Relaxed surfaces of CdSiN2 (I-42d)

Miller indices refer to the conventional cell with roughly a = 4.8 Å, c = 7.8 Å. A slab's termination, or an adsorbate's site, needn't be the most stable one. Unless it was free, the lattice is the bulk crystal's, which may come from another functional.

A (102) slab (14 Cd, 28 N and 14 Si atoms), relaxed in r2SCAN:
56
Lattice="4.8012 0 0 0 12.6041 0 0 0 24.2876" pbc="T T F"
N 3.73 1.856 7.116
N 3.167 10.95 7.445
Cd 4.622 12.523 7.406
N 4.136 4.689 7.461
Cd 4.702 9.463 7.549
Si 4.574 3.097 7.754
N 3.645 7.503 7.802
Si 4.652 6.204 7.867
N 1.272 6.363 8.743
Cd 2.396 1.228 8.84
Cd 2.393 4.475 9.008
Si 2.426 7.659 9.007
N 1.629 9.186 9
Si 2.435 10.767 8.974
N 0.836 2.913 9.077
N 1.206 11.996 9.283
N 3.585 10.861 10.334
N 4.063 1.069 10.558
Si 0.029 2.616 10.617
N 3.173 7.381 10.585
Cd 0.02 9.004 10.593
Si 0.011 12.09 10.569
Cd 0.006 5.824 10.692
N 3.631 3.88 10.868
N 1.218 2.73 11.878
Cd 2.423 0.78 12.092
Si 2.426 3.945 12.143
N 1.691 5.542 12.144
Si 2.426 7.139 12.145
N 0.756 11.844 12.144
Cd 2.423 10.303 12.196
N 1.218 8.354 12.41
N 3.631 7.204 13.42
Cd 0.006 5.26 13.595
Cd 0.02 2.08 13.694
N 3.173 3.703 13.703
Si 0.029 8.468 13.67
N 4.063 10.015 13.729
Si 0.011 11.598 13.719
N 3.585 0.223 13.953
N 1.206 11.692 15.005
N 0.836 8.171 15.21
Si 2.435 0.317 15.314
N 1.629 1.898 15.288
Si 2.426 3.425 15.281
Cd 2.393 6.609 15.28
Cd 2.396 9.856 15.447
N 1.272 4.721 15.545
Si 4.652 4.879 16.42
N 3.645 3.581 16.486
Si 4.574 7.987 16.534
Cd 4.702 1.621 16.739
N 3.167 0.134 16.843
N 4.136 6.395 16.826
Cd 4.622 11.165 16.882
N 3.73 9.228 17.172

A (101) slab (12 Cd, 24 N and 12 Si atoms), relaxed in r2SCAN:
48
Lattice="4.8012 0 0 0 9.4715 0 0 0 26.7959" pbc="T T F"
Cd 4.596 9.458 7.039
N 3.063 8.024 7.134
Cd 4.545 6.54 7.78
N 3.536 4.771 8.629
N 1.171 0.107 8.673
Si 2.34 8.312 8.691
Si 4.544 3.552 9.127
N 4.026 1.991 9.234
N 1.554 6.774 9.171
Si 2.313 5.311 9.726
Si 4.756 0.526 9.817
N 1.158 4.007 9.907
N 3.518 8.758 9.947
Cd 2.297 2.184 10.651
Cd 4.732 7.052 10.791
N 3.052 5.568 11.313
N 0.681 0.806 11.369
Cd 4.687 4.085 11.92
Cd 2.317 8.783 11.854
N 3.491 2.339 12.725
N 1.092 7.07 12.73
Si 4.702 1.087 12.893
Si 2.306 5.832 12.883
N 1.561 4.333 13.398
N 3.952 9.068 13.398
Si 2.306 2.833 13.913
Si 4.702 7.579 13.903
N 1.092 1.595 14.066
N 3.491 6.326 14.071
Cd 4.687 4.581 14.876
Cd 2.317 9.354 14.942
N 0.681 7.86 15.426
N 3.052 3.097 15.483
Cd 4.732 1.613 16.005
Cd 2.297 6.481 16.145
N 3.518 9.378 16.848
N 1.158 4.658 16.889
Si 4.756 8.139 16.979
Si 2.313 3.354 17.07
N 1.554 1.892 17.625
N 4.026 6.675 17.562
Si 4.544 5.113 17.669
Si 2.34 0.353 18.105
N 1.171 8.558 18.123
N 3.536 3.895 18.167
Cd 4.545 2.126 19.016
N 3.063 0.642 19.662
Cd 4.596 8.679 19.756

A (112) slab (16 Cd, 32 N and 16 Si atoms), relaxed in r2SCAN with the first 24 atoms held:
64
Lattice="8.6193 0 0 2.0782 8.3651 0 0 0 24.821" pbc="T T F"
Si 1.635 0.664 10.695
Si 7.282 1.71 10.695
Cd 4.31 2.756 10.695
Cd 1.337 3.801 10.695
Si 6.984 4.847 10.695
Si 4.012 5.893 10.695
Cd 9.658 6.938 10.695
Cd 6.686 7.984 10.695
N 1.823 0.937 12.41
N 6.973 1.594 12.41
N 7.171 5.119 12.41
N 3.702 5.777 12.41
N 4.547 0.209 12.895
N 3.752 2.957 12.895
N 1.276 4.391 12.895
N 9.101 7.14 12.895
Si 6.243 0.283 13.305
Si 3.271 1.329 13.305
Cd 8.917 2.374 13.305
Cd 5.945 3.42 13.305
Si 2.972 4.466 13.305
Si 8.619 5.511 13.305
Cd 5.647 6.557 13.305
Cd 2.674 7.603 13.305
N 6.498 2.36 7.249
N 3.226 6.543 7.254
N 4.007 0.961 7.728
N 3.146 3.727 7.683
N 9.356 5.143 7.733
N 8.493 7.909 7.683
Cd 8.225 3.32 7.922
Cd 5.315 4.091 7.924
Cd 4.954 7.503 7.923
Cd 10.663 8.274 7.927
Si 5.716 1.072 8.079
Si 2.446 5.254 8.081
Si 3.051 2.202 8.272
Si 8.399 6.385 8.274
N 5.82 1.296 9.845
N 2.303 1.979 9.767
N 7.652 6.162 9.77
N 2.55 5.474 9.85
N 8.557 0.598 10.223
N 5.288 4.781 10.229
N 7.772 3.348 10.311
N 4.5 7.528 10.307
N 2.889 1.164 14.901
N 8.158 5.445 14.942
N 6.352 0.518 15.037
N 3.252 4.849 15.015
Si 7.89 0.944 15.548
N 8.245 2.549 15.465
Si 4.724 5.297 15.697
N 2.535 8.128 15.729
N 5.876 4.064 15.846
Cd 7.215 7.285 15.87
Si 7.719 4.123 16.01
N 5.068 6.922 15.97
Si 2.175 0.202 16.103
Cd 1.513 5.76 16.201
Cd 4.126 2.359 16.304
N 8.672 4.489 17.401
N 2.534 1.114 17.532
Cd 1.235 2.753 17.624
